Relaxed structures from a DFT study of interstitial H in amorphous In-Ga-Zn oxide (In:Ga:Zn = 4:2:3)

They can include metastable forms and reference structures, such as a clean host or a free molecule. Learned potentials proposed many of the starting structures, and made any amorphous part.

A periodic cell (Ga16HIn32O96Zn24, charge +1), relaxed in r2SCAN:
169
Lattice="12.9624 0 0 0 12.9624 0 0 0 12.9624" pbc="T T T"
Ga 0.807 9.054 0.024
In 1.094 5.62 0.284
O 2.368 10.024 0.276
Zn 2.633 1.601 0.637
Zn 4.488 4.127 0.573
Zn 1.554 11.797 0.647
O 9.565 12.302 0.646
Zn 4.991 11.776 0.784
O 12.649 11.983 0.767
Ga 9.611 1.125 1.004
In 6.318 1.703 1.015
O 9.758 5.196 0.957
O 7.701 7.597 1.128
O 12.889 4.088 1.207
O 4.166 7.349 1.217
O 3.117 12.689 1.2
Zn 6.039 6.67 1.316
O 12.452 9.023 1.267
In 7.471 9.667 1.387
In 11.024 10.772 1.379
O 11.258 1.705 1.489
O 6.228 3.677 1.486
In 9.841 7.387 1.508
Zn 3.525 9.202 1.698
O 1.076 1.789 1.764
O 5.275 10.084 1.836
Zn 11.198 4.729 2.041
O 5.567 0.108 2.204
O 8.208 1.275 2.229
O 1.225 6.388 2.154
O 9.572 9.431 2.151
O 3.714 4.4 2.405
In 12.651 0.285 2.55
O 11.279 6.74 2.791
In 3.167 6.442 2.892
Ga 0.393 3.182 2.979
In 0.141 7.954 3.018
Zn 7.312 12.659 3.035
O 2.291 8.739 3.141
Ga 6.279 4.189 3.237
O 6.094 6.02 3.167
O 7.53 10.77 3.224
O 11.168 11.932 3.178
In 3.41 12.742 3.213
O 11.785 4.023 3.732
Ga 3.444 3.246 3.827
O 1.334 12.171 3.824
Zn 8.611 1.955 4.04
O 7.884 3.775 3.998
O 12.912 1.687 4.139
Zn 9.046 9.772 4.081
In 5.669 10.221 4.054
O 1.719 3.803 4.15
O 3.392 1.449 4.39
O 12.646 9.502 4.382
Zn 1.798 10.232 4.366
O 3.835 11.117 4.411
O 5.171 3.379 4.535
Zn 11.264 5.799 4.504
Ga 6.635 7.114 4.532
O 8.244 8.033 4.587
O 5.211 8.263 4.556
O 7.333 0.565 4.825
O 2.975 6.302 4.938
O 12.95 6.688 5.027
In 11.745 11.331 5.07
Zn 11.543 2.537 5.221
In 1.285 0.629 5.517
In 5.658 1.617 5.577
O 9.684 2.267 5.601
In 1.292 5.203 5.622
O 9.689 10.864 5.591
O 9.9 5.6 5.787
In 8.194 4.288 5.942
In 3.582 8.031 5.926
O 6.377 10.958 5.899
Zn 8.015 11.975 5.955
O 6.948 6.126 6.116
O 12.306 0.051 6.174
O 1.853 9.258 6.17
In 12.892 8.379 6.268
Zn 4.135 11.413 6.393
O 12.536 3.761 6.545
In 8.907 7.354 6.512
O 4.828 0.292 6.903
O 2.323 12.159 6.866
O 1.952 1.933 7.01
O 6.926 2.701 6.968
O 10.868 7.937 7.044
O 12.347 10.33 7.001
O 4.313 9.602 7.161
Zn 10.96 4.606 7.257
O 4.33 6.764 7.52
O 8.342 9.247 7.513
Zn 6.343 9.876 7.514
In 8.972 1.873 7.62
O 1.854 4.781 7.567
In 10.327 9.965 7.588
Ga 0.889 3.195 7.804
O 9.178 3.969 7.757
O 7.99 12.893 7.839
Zn 3.2 0.767 7.935
Ga 6.264 6.441 7.914
In 1.237 10.771 7.936
Zn 11.809 12.929 8.033
O 0.251 7.689 8.301
Zn 6 12.79 8.43
O 10.732 1.494 8.549
O 8.186 6.563 8.451
O 5.756 4.797 8.724
In 3.568 5.185 8.687
O 6.154 8.169 8.679
O 10.506 11.626 8.734
Ga 6.412 3.073 8.775
Ga 11.455 7.315 8.839
O 10.988 5.518 8.977
In 4.12 8.583 9.022
O 5.745 11.02 9.107
O 5.607 1.534 9.325
Ga 8.871 12.11 9.284
O 0.232 12.205 9.262
O 0.344 2.63 9.434
Zn 8.936 4.997 9.416
In 8.171 8.495 9.508
O 2.236 9.675 9.477
O 10.345 8.691 9.588
O 8.02 2.768 9.731
O 3.154 0.339 9.81
O 3.334 3.522 9.862
O 3.104 6.87 10.007
Zn 11.412 2.24 10.11
In 1.13 7.805 10.201
In 1.217 0.896 10.335
O 8.262 10.674 10.283
Zn 11.96 5.166 10.643
O 12.118 7.168 10.734
O 9.028 0.123 10.861
In 4.665 1.02 11.118
In 6.202 10.302 11.063
Ga 8.075 1.67 11.184
Ga 2.218 3.863 11.206
O 4.359 9.075 11.166
In 3.004 10.805 11.169
O 0.766 4.987 11.271
O 8.55 5.265 11.309
O 7.149 8.349 11.284
Ga 11.117 8.763 11.349
In 12.347 11.723 11.318
O 12.177 0.904 11.392
O 12.93 9.569 11.375
O 11.145 3.617 11.568
O 1.49 12.131 11.662
O 4.725 11.852 11.823
H 6.263 5.529 11.875
O 6.601 1.047 12.045
O 1.609 2.28 12.011
In 3.824 7.064 12.046
O 10.632 10.591 11.978
Ga 8.944 11.519 12.002
Zn 8.251 7.046 12.09
O 1.65 7.53 12.325
Ga 9.535 4.179 12.423
O 5.586 5.818 12.505
O 10.004 7.862 12.478
O 3.025 4.977 12.56
O 8.921 2.409 12.696
O 7.305 10.964 12.79
O 4.342 2.164 12.937
In 12.572 2.368 12.918

A periodic cell (Ga16HIn32O96Zn24, charge +1), relaxed in HSE06:
169
Lattice="12.9624 0 0 0 12.9624 0 0 0 12.9624" pbc="T T T"
Ga 0.803 9.037 0.024
In 1.107 5.611 0.284
O 2.363 10.009 0.265
Zn 2.626 1.583 0.63
Zn 4.479 4.123 0.585
Zn 1.562 11.782 0.645
O 9.573 12.299 0.634
Zn 4.98 11.773 0.783
O 12.657 11.979 0.777
Ga 9.61 1.123 0.994
In 6.311 1.701 1.014
O 9.781 5.203 0.959
O 7.705 7.627 1.117
O 12.917 4.079 1.213
O 4.153 7.35 1.21
O 3.108 12.681 1.233
Zn 6.038 6.696 1.316
O 12.462 9.041 1.276
In 7.477 9.685 1.388
In 11.024 10.778 1.376
O 11.263 1.689 1.473
O 6.204 3.652 1.522
In 9.834 7.396 1.508
Zn 3.529 9.203 1.69
O 1.076 1.778 1.782
O 5.28 10.079 1.84
Zn 11.243 4.761 2.032
O 1.2 6.418 2.13
O 9.574 9.441 2.144
O 5.58 0.102 2.168
O 8.216 1.272 2.221
O 3.698 4.45 2.402
In 12.646 0.291 2.552
O 11.266 6.761 2.797
In 3.129 6.471 2.876
Ga 0.413 3.164 2.993
In 0.126 7.969 3.018
Zn 7.299 12.665 3.031
O 2.278 8.746 3.124
O 6.162 6.039 3.154
O 7.515 10.766 3.224
O 11.204 11.912 3.177
In 3.406 12.761 3.236
Ga 6.316 4.213 3.25
O 11.815 4.034 3.726
Ga 3.497 3.301 3.831
O 1.357 12.197 3.855
Zn 8.595 1.953 4.046
O 7.91 3.782 4.01
Zn 9.025 9.758 4.082
In 5.662 10.218 4.055
O 12.901 1.673 4.154
O 1.747 3.777 4.161
O 3.587 1.492 4.331
O 12.654 9.493 4.4
Zn 1.808 10.223 4.379
O 3.845 11.128 4.405
Zn 11.265 5.804 4.509
Ga 6.645 7.117 4.543
O 5.199 3.484 4.579
O 8.254 8.023 4.61
O 5.223 8.267 4.576
O 7.299 0.576 4.815
O 2.962 6.325 4.915
O 12.955 6.681 5.039
In 11.718 11.293 5.072
Zn 11.53 2.578 5.204
In 5.625 1.643 5.547
In 1.205 0.573 5.56
O 9.686 2.244 5.604
In 1.306 5.2 5.601
O 9.681 10.852 5.588
O 9.894 5.594 5.789
In 3.591 8.025 5.934
O 6.372 10.947 5.894
In 8.181 4.288 5.953
Zn 7.993 11.988 5.956
O 6.949 6.123 6.12
O 1.862 9.232 6.167
O 12.267 12.95 6.188
In 12.907 8.365 6.28
Zn 4.127 11.412 6.395
In 8.912 7.339 6.523
O 12.525 3.765 6.552
O 4.818 0.306 6.889
O 2.302 12.136 6.887
O 1.925 1.904 6.971
O 6.918 2.694 6.961
O 10.871 7.927 7.047
O 12.353 10.297 7.018
O 4.301 9.596 7.174
Zn 10.95 4.616 7.267
O 1.878 4.748 7.524
O 4.319 6.762 7.519
O 8.348 9.229 7.509
Zn 6.334 9.874 7.516
In 8.97 1.875 7.608
In 10.324 9.944 7.58
Ga 0.891 3.182 7.779
O 9.167 3.961 7.752
O 7.991 12.903 7.834
Zn 3.194 0.769 7.922
Ga 6.258 6.433 7.911
In 1.217 10.769 7.964
Zn 11.778 12.914 8.057
O 0.253 7.676 8.307
O 8.178 6.559 8.448
Zn 5.999 12.802 8.41
O 10.69 1.468 8.582
O 5.741 4.79 8.705
In 3.557 5.194 8.676
O 6.146 8.159 8.666
O 10.474 11.602 8.705
Ga 6.406 3.068 8.765
Ga 11.457 7.314 8.844
O 10.982 5.523 8.987
In 4.122 8.579 9.023
O 5.764 11.028 9.109
O 5.614 1.532 9.338
Ga 8.861 12.113 9.277
O 0.217 12.196 9.284
O 0.348 2.599 9.402
Zn 8.922 4.993 9.421
In 8.168 8.492 9.488
O 2.234 9.676 9.486
O 10.34 8.678 9.589
O 8.002 2.788 9.738
O 3.144 0.399 9.81
O 3.31 3.557 9.852
O 3.098 6.88 10.002
Zn 11.427 2.226 10.114
In 1.13 7.814 10.198
In 1.213 0.892 10.344
O 8.267 10.675 10.276
Zn 11.954 5.176 10.657
O 12.129 7.179 10.729
O 8.999 0.123 10.854
In 6.214 10.297 11.049
In 4.671 1.012 11.118
Ga 8.066 1.68 11.179
Ga 2.211 3.861 11.209
O 4.367 9.066 11.157
In 3.009 10.775 11.188
O 0.755 4.971 11.293
O 8.562 5.271 11.322
O 7.163 8.349 11.253
Ga 11.117 8.771 11.342
In 12.369 11.723 11.346
O 12.197 0.899 11.406
O 12.931 9.568 11.385
O 11.149 3.614 11.576
O 1.51 12.118 11.658
O 4.719 11.841 11.815
H 6.253 5.545 11.885
O 6.595 1.071 12.049
O 1.595 2.284 12.016
In 3.815 7.056 12.04
O 10.645 10.603 11.964
Ga 8.95 11.518 11.988
Zn 8.271 7.064 12.085
O 1.649 7.522 12.315
Ga 9.541 4.182 12.432
O 5.577 5.829 12.513
O 10.027 7.867 12.488
O 3.022 4.979 12.553
O 8.929 2.409 12.688
O 7.319 10.942 12.772
O 4.332 2.159 12.927
In 12.57 2.375 12.921

A periodic cell (Ga16HIn32O96Zn24, charge -1), relaxed in r2SCAN:
169
Lattice="12.9624 0 0 0 12.9624 0 0 0 12.9624" pbc="T T T"
Ga 0.789 9.113 0.003
Zn 4.83 4.301 0.076
O 2.327 10.103 0.249
In 1.101 5.684 0.264
Zn 1.535 11.911 0.635
Zn 2.692 1.76 0.691
Zn 4.999 11.735 0.748
O 9.508 12.341 0.678
O 12.621 12.008 0.77
Ga 9.527 1.181 1.034
O 9.747 5.169 0.952
In 5.86 1.759 1.146
O 7.608 7.578 1.14
O 3.152 12.707 1.117
O 12.897 4.131 1.168
O 4.072 7.48 1.234
O 12.421 9.066 1.229
In 9.754 7.357 1.336
Zn 5.888 6.72 1.405
In 7.459 9.642 1.357
In 10.984 10.799 1.358
O 11.194 1.731 1.513
O 6.134 3.769 1.487
O 0.946 1.777 1.698
Zn 3.464 9.303 1.675
O 5.273 10.063 1.816
Zn 11.231 4.79 2.017
O 1.138 6.447 2.143
O 9.553 9.417 2.105
O 5.608 12.932 2.21
O 8.166 1.345 2.277
O 3.835 2.109 2.268
In 12.609 0.301 2.569
H 3.806 4.945 2.589
O 11.178 6.782 2.735
Ga 0.392 3.184 2.929
In 3.069 6.572 2.921
In 0.037 8.003 2.99
Zn 7.39 12.669 2.978
In 3.481 0.005 3.147
O 2.225 8.803 3.12
Ga 6.287 4.224 3.249
O 6.171 6.052 3.214
O 7.535 10.77 3.207
O 11.129 11.941 3.182
O 11.825 4.068 3.721
Ga 3.454 2.997 3.805
O 1.342 12.225 3.776
O 7.866 3.783 4.032
O 1.827 3.853 3.965
Zn 9.053 9.768 4.045
In 5.644 10.275 4.003
Zn 8.593 1.958 4.071
O 12.95 1.729 4.16
Zn 1.875 10.338 4.324
O 3.841 11.234 4.346
O 12.508 9.478 4.385
O 5.136 3.394 4.499
Zn 11.193 5.85 4.456
Ga 6.623 7.172 4.571
O 8.232 8.078 4.649
O 5.181 8.307 4.557
O 7.293 0.563 4.833
O 3.386 1.342 4.792
O 2.846 6.42 4.977
O 12.893 6.678 5.008
In 11.713 11.327 5.071
Zn 11.543 2.56 5.199
In 1.315 0.61 5.533
In 1.254 5.166 5.542
In 5.612 1.609 5.605
O 9.691 2.276 5.614
O 9.662 10.864 5.596
O 9.873 5.613 5.785
O 6.358 10.934 5.891
Zn 7.984 11.974 5.934
In 8.155 4.316 5.968
In 3.558 8.082 5.954
O 1.826 9.332 6.117
O 12.306 0.041 6.153
O 6.936 6.164 6.152
In 12.891 8.385 6.238
Zn 4.157 11.437 6.35
O 12.54 3.783 6.526
In 8.902 7.381 6.549
O 2.336 12.138 6.863
O 4.854 0.266 6.969
O 6.905 2.716 6.973
O 10.871 7.943 7.045
O 12.331 10.331 7.008
O 1.846 1.867 7.131
Zn 10.949 4.627 7.228
O 4.298 9.631 7.178
O 1.871 4.77 7.491
O 4.33 6.797 7.526
Zn 6.358 9.875 7.526
In 8.956 1.881 7.635
O 8.345 9.257 7.576
In 10.323 9.982 7.61
Ga 0.872 3.229 7.831
O 9.166 3.981 7.769
O 8.001 12.891 7.837
Zn 3.196 0.736 7.937
In 1.221 10.784 7.927
Ga 6.26 6.467 7.95
Zn 11.806 12.959 8.015
O 0.277 7.705 8.28
O 10.735 1.524 8.536
O 8.193 6.582 8.483
Zn 6.031 12.79 8.453
O 5.739 4.806 8.707
In 3.539 5.223 8.672
O 6.161 8.186 8.714
Ga 6.41 3.092 8.794
Ga 11.481 7.332 8.832
O 10.507 11.659 8.754
O 11.02 5.527 8.953
In 4.122 8.614 9.037
O 5.76 11.023 9.105
O 0.227 12.246 9.24
O 5.612 1.54 9.325
Ga 8.861 12.12 9.303
Zn 8.967 5.017 9.42
O 0.302 2.7 9.465
O 2.217 9.7 9.472
In 8.22 8.488 9.595
O 10.383 8.727 9.566
O 7.998 2.724 9.747
O 3.132 0.323 9.819
O 3.289 3.569 9.835
O 3.112 6.904 10.009
Zn 11.379 2.267 10.116
In 1.14 7.816 10.202
In 1.203 0.95 10.334
O 8.268 10.675 10.294
Zn 12.013 5.167 10.622
O 12.133 7.176 10.715
O 8.937 0.141 10.877
In 4.681 1.004 11.093
In 6.192 10.31 11.055
In 2.973 10.868 11.148
O 0.834 5.059 11.241
O 4.329 9.131 11.159
Ga 7.98 1.685 11.266
Ga 2.261 3.88 11.259
O 8.548 5.226 11.276
O 7.128 8.396 11.313
In 12.315 11.748 11.29
O 12.146 0.924 11.379
Ga 11.094 8.769 11.36
O 12.893 9.595 11.353
O 11.172 3.652 11.556
O 1.438 12.165 11.637
O 4.727 11.859 11.785
O 1.584 2.316 12.029
O 10.606 10.641 11.985
Ga 8.908 11.553 12.029
Zn 7.546 6.709 12.069
In 3.876 7.13 12.064
O 6.552 1.067 12.207
O 1.655 7.591 12.321
Ga 9.549 4.191 12.398
O 9.899 7.874 12.353
O 5.667 6.01 12.491
O 4.315 2.399 12.605
O 3.051 5.015 12.615
O 8.964 2.428 12.666
O 7.27 10.979 12.793
In 12.542 2.352 12.94

A periodic cell (Ga16HIn32O96Zn24, charge -1), relaxed in HSE06:
169
Lattice="12.9624 0 0 0 12.9624 0 0 0 12.9624" pbc="T T T"
Ga 0.791 9.101 0.004
Zn 4.809 4.305 0.095
O 2.331 10.09 0.239
In 1.108 5.68 0.27
Zn 1.546 11.896 0.628
Zn 2.679 1.756 0.697
Zn 4.998 11.737 0.746
O 9.521 12.33 0.662
O 12.629 12.001 0.766
O 9.749 5.174 0.948
Ga 9.537 1.169 1.03
In 5.82 1.765 1.131
O 7.602 7.604 1.137
O 3.152 12.7 1.132
O 12.908 4.131 1.175
O 4.064 7.486 1.224
O 12.441 9.09 1.243
In 9.738 7.358 1.332
Zn 5.883 6.738 1.416
In 7.464 9.659 1.363
In 10.988 10.801 1.353
O 11.207 1.713 1.492
O 6.111 3.754 1.507
O 0.936 1.776 1.704
Zn 3.473 9.304 1.673
O 5.28 10.071 1.824
Zn 11.249 4.815 2.004
O 1.12 6.476 2.127
O 9.551 9.426 2.096
O 5.608 12.953 2.192
O 8.216 1.325 2.299
O 3.818 2.11 2.274
In 12.611 0.3 2.563
H 3.804 4.994 2.563
O 11.164 6.792 2.734
Ga 0.385 3.176 2.935
In 3.04 6.594 2.913
In 0.019 8.014 2.989
Zn 7.374 12.681 2.983
O 2.221 8.806 3.108
In 3.481 12.96 3.149
O 6.188 6.049 3.218
O 7.524 10.77 3.209
O 11.168 11.919 3.176
Ga 6.269 4.221 3.264
O 11.821 4.067 3.712
Ga 3.436 2.965 3.824
O 1.356 12.222 3.772
O 1.825 3.848 3.968
Zn 9.041 9.758 4.044
In 5.65 10.267 4.014
Zn 8.592 1.961 4.086
O 7.835 3.773 4.063
O 12.938 1.717 4.16
Zn 1.897 10.332 4.327
O 3.861 11.236 4.341
O 12.488 9.451 4.402
O 5.115 3.38 4.504
Zn 11.202 5.85 4.459
Ga 6.627 7.162 4.581
O 5.198 8.31 4.579
O 8.232 8.067 4.664
O 7.28 0.567 4.838
O 3.381 1.317 4.787
O 2.844 6.44 4.966
O 12.901 6.668 5.023
In 11.711 11.303 5.069
Zn 11.544 2.588 5.195
In 1.306 0.586 5.525
In 1.277 5.173 5.536
In 5.623 1.619 5.617
O 9.694 2.277 5.631
O 9.668 10.858 5.587
O 9.868 5.613 5.786
O 6.36 10.93 5.893
Zn 7.98 11.979 5.944
In 8.159 4.318 5.98
In 3.567 8.08 5.959
O 1.836 9.316 6.104
O 6.938 6.155 6.157
In 12.908 8.377 6.242
O 12.327 12.95 6.153
Zn 4.153 11.438 6.353
O 12.535 3.793 6.534
In 8.908 7.374 6.553
O 2.33 12.125 6.873
O 4.851 0.279 6.964
O 6.905 2.72 6.981
O 10.874 7.938 7.045
O 12.344 10.306 7.019
O 1.83 1.857 7.099
Zn 10.946 4.64 7.24
O 4.291 9.625 7.189
O 1.893 4.749 7.466
O 4.324 6.795 7.527
Zn 6.354 9.874 7.53
In 8.961 1.892 7.645
O 8.357 9.247 7.568
In 10.329 9.969 7.593
Ga 0.876 3.221 7.812
O 9.16 3.983 7.774
O 8 12.91 7.838
Zn 3.184 0.744 7.923
Ga 6.258 6.462 7.948
In 1.207 10.798 7.944
Zn 11.797 12.953 8.014
O 0.285 7.701 8.277
Zn 6.03 12.802 8.447
O 8.189 6.59 8.476
O 10.723 1.514 8.551
O 5.733 4.806 8.702
In 3.532 5.236 8.669
O 6.156 8.18 8.702
O 10.477 11.654 8.697
Ga 6.409 3.093 8.798
Ga 11.49 7.339 8.829
O 11.015 5.541 8.961
In 4.127 8.613 9.036
O 5.779 11.029 9.11
O 5.613 1.545 9.337
Ga 8.859 12.122 9.294
O 0.215 12.242 9.258
O 0.318 2.683 9.447
Zn 8.968 5.036 9.423
O 2.22 9.711 9.473
In 8.228 8.494 9.572
O 10.386 8.724 9.563
O 3.124 0.378 9.814
O 7.987 2.724 9.754
O 3.278 3.61 9.841
O 3.105 6.92 10.006
Zn 11.403 2.26 10.119
In 1.144 7.84 10.194
In 1.202 0.948 10.342
O 8.277 10.675 10.284
Zn 11.999 5.188 10.641
O 12.152 7.194 10.699
O 8.916 0.135 10.87
In 6.206 10.301 11.044
In 4.677 1.003 11.09
O 4.34 9.124 11.149
In 2.983 10.841 11.165
Ga 7.974 1.683 11.268
Ga 2.245 3.882 11.26
O 0.811 5.042 11.274
O 8.545 5.223 11.284
O 7.149 8.392 11.28
Ga 11.105 8.783 11.349
In 12.342 11.755 11.322
O 12.169 0.924 11.392
O 12.903 9.599 11.363
O 11.165 3.655 11.56
O 1.463 12.156 11.629
O 4.726 11.853 11.775
O 1.575 2.32 12.031
Zn 7.503 6.696 12.048
O 10.624 10.655 11.963
Ga 8.918 11.546 12.014
In 3.862 7.128 12.063
O 6.536 1.089 12.207
O 1.651 7.585 12.312
Ga 9.542 4.186 12.403
O 9.956 7.881 12.374
O 5.645 6.017 12.5
O 4.299 2.392 12.601
O 3.04 5.021 12.61
O 8.964 2.419 12.667
O 7.285 10.954 12.775
In 12.546 2.362 12.942

A periodic cell (Ga16In32O96Zn24), relaxed in r2SCAN:
168
Lattice="12.9624 0 0 0 12.9624 0 0 0 12.9624" pbc="T T T"
Ga 0.786 9.104 0.002
O 2.321 10.103 0.206
In 1.139 5.675 0.339
Zn 1.543 11.917 0.629
Zn 2.708 1.733 0.703
Zn 5.091 11.735 0.727
O 9.51 12.32 0.693
O 12.629 11.98 0.78
Ga 9.538 1.162 1.044
O 9.758 5.126 0.962
O 3.179 12.678 1.107
In 5.877 1.745 1.163
O 12.925 4.119 1.195
O 7.616 7.507 1.189
O 12.411 9.024 1.219
In 9.777 7.309 1.339
O 4.093 7.431 1.291
Zn 5.915 6.626 1.404
In 7.481 9.585 1.353
In 10.984 10.778 1.367
O 11.202 1.723 1.527
O 6.09 3.771 1.513
Zn 3.505 9.367 1.56
O 0.957 1.745 1.698
O 5.302 10.039 1.8
Zn 11.222 4.712 2.037
O 9.565 9.368 2.111
O 1.24 6.433 2.236
O 5.629 12.909 2.22
O 8.167 1.333 2.283
O 3.843 2.085 2.288
In 12.619 0.282 2.581
O 11.196 6.725 2.74
Ga 0.438 3.163 2.925
In 3.087 6.962 3.044
In 12.959 7.973 2.982
O 2.209 8.923 3.029
Zn 7.418 12.635 2.979
In 3.498 12.896 3.135
O 7.543 10.732 3.199
O 11.137 11.922 3.187
Ga 6.271 4.161 3.285
O 5.905 5.972 3.26
O 11.87 4.037 3.734
O 1.35 12.191 3.778
Ga 3.448 2.837 3.888
O 1.928 3.866 3.888
O 7.869 3.781 4.034
Zn 9.035 9.706 4.047
In 5.66 10.231 4.002
Zn 8.609 1.94 4.073
O 0.046 1.719 4.173
O 12.461 9.411 4.396
Zn 1.903 10.343 4.358
O 3.863 11.191 4.357
O 5.126 3.317 4.527
Zn 11.235 5.805 4.477
O 5.095 8.262 4.516
Ga 6.537 7.103 4.576
O 8.143 8.024 4.627
O 7.329 0.52 4.841
O 3.395 1.219 4.826
O 2.948 6.36 4.968
O 12.943 6.639 5.012
In 11.701 11.277 5.07
Zn 11.572 2.524 5.204
In 1.304 5.12 5.503
In 1.31 0.54 5.551
In 5.66 1.544 5.642
O 9.707 2.271 5.609
O 9.658 10.796 5.594
O 9.886 5.595 5.783
O 6.365 10.879 5.894
Zn 7.995 11.92 5.945
In 8.183 4.286 5.98
In 3.573 8.041 6.042
O 12.288 0.004 6.139
O 1.84 9.263 6.082
O 6.917 6.119 6.152
In 12.89 8.344 6.247
Zn 4.176 11.394 6.361
O 12.566 3.764 6.52
In 8.889 7.357 6.528
O 2.34 12.073 6.871
O 4.869 0.214 6.992
O 6.934 2.681 6.983
O 10.868 7.905 7.05
O 12.347 10.296 7.011
O 1.848 1.812 7.137
Zn 10.975 4.603 7.236
O 4.309 9.601 7.222
O 1.932 4.712 7.448
Zn 6.372 9.84 7.547
In 8.98 1.848 7.641
O 4.343 6.756 7.559
O 8.348 9.218 7.578
In 10.332 9.941 7.618
Ga 0.891 3.198 7.82
O 9.194 3.95 7.775
O 8.012 12.856 7.841
Zn 3.2 0.681 7.941
Ga 6.279 6.423 7.972
In 1.213 10.752 7.962
Zn 11.812 12.925 8.011
O 0.284 7.686 8.295
O 10.767 1.507 8.529
O 8.205 6.546 8.475
Zn 6.047 12.751 8.481
O 5.751 4.766 8.723
In 3.553 5.181 8.694
O 6.171 8.142 8.74
O 10.512 11.626 8.748
Ga 6.434 3.058 8.804
Ga 11.487 7.301 8.843
O 11.043 5.493 8.967
In 4.142 8.587 9.087
O 5.769 10.981 9.121
O 0.231 12.228 9.245
O 5.627 1.51 9.332
Ga 8.87 12.083 9.311
Zn 8.993 4.989 9.423
O 0.331 2.703 9.471
O 2.23 9.673 9.491
In 8.228 8.451 9.603
O 10.386 8.695 9.574
O 3.142 0.285 9.829
O 8.021 2.689 9.753
O 3.31 3.558 9.891
O 3.111 6.873 10.029
Zn 11.401 2.253 10.113
In 1.142 7.791 10.226
In 1.212 0.938 10.338
O 8.278 10.64 10.307
Zn 12.036 5.147 10.648
O 12.136 7.154 10.731
O 8.946 0.107 10.883
In 4.694 0.983 11.098
In 6.207 10.275 11.069
In 2.986 10.878 11.135
O 4.335 9.1 11.203
Ga 7.994 1.652 11.273
Ga 2.257 3.87 11.296
O 0.845 5.055 11.306
O 8.562 5.193 11.279
O 7.149 8.371 11.338
In 12.316 11.733 11.301
O 12.156 0.91 11.382
Ga 11.09 8.743 11.37
O 12.893 9.573 11.353
O 11.192 3.626 11.567
O 1.437 12.159 11.636
O 4.751 11.838 11.778
O 1.597 2.293 12.045
O 10.61 10.615 12.002
Ga 8.914 11.529 12.041
Zn 7.585 6.684 12.072
In 3.872 7.091 12.078
O 6.564 1.046 12.225
Ga 9.566 4.158 12.398
O 1.669 7.57 12.363
O 9.884 7.846 12.358
O 5.678 5.987 12.482
O 4.334 2.374 12.615
O 8.974 2.401 12.672
O 3.073 4.993 12.671
O 7.273 10.953 12.814
In 12.554 2.336 12.947
Zn 4.878 4.252 12.945
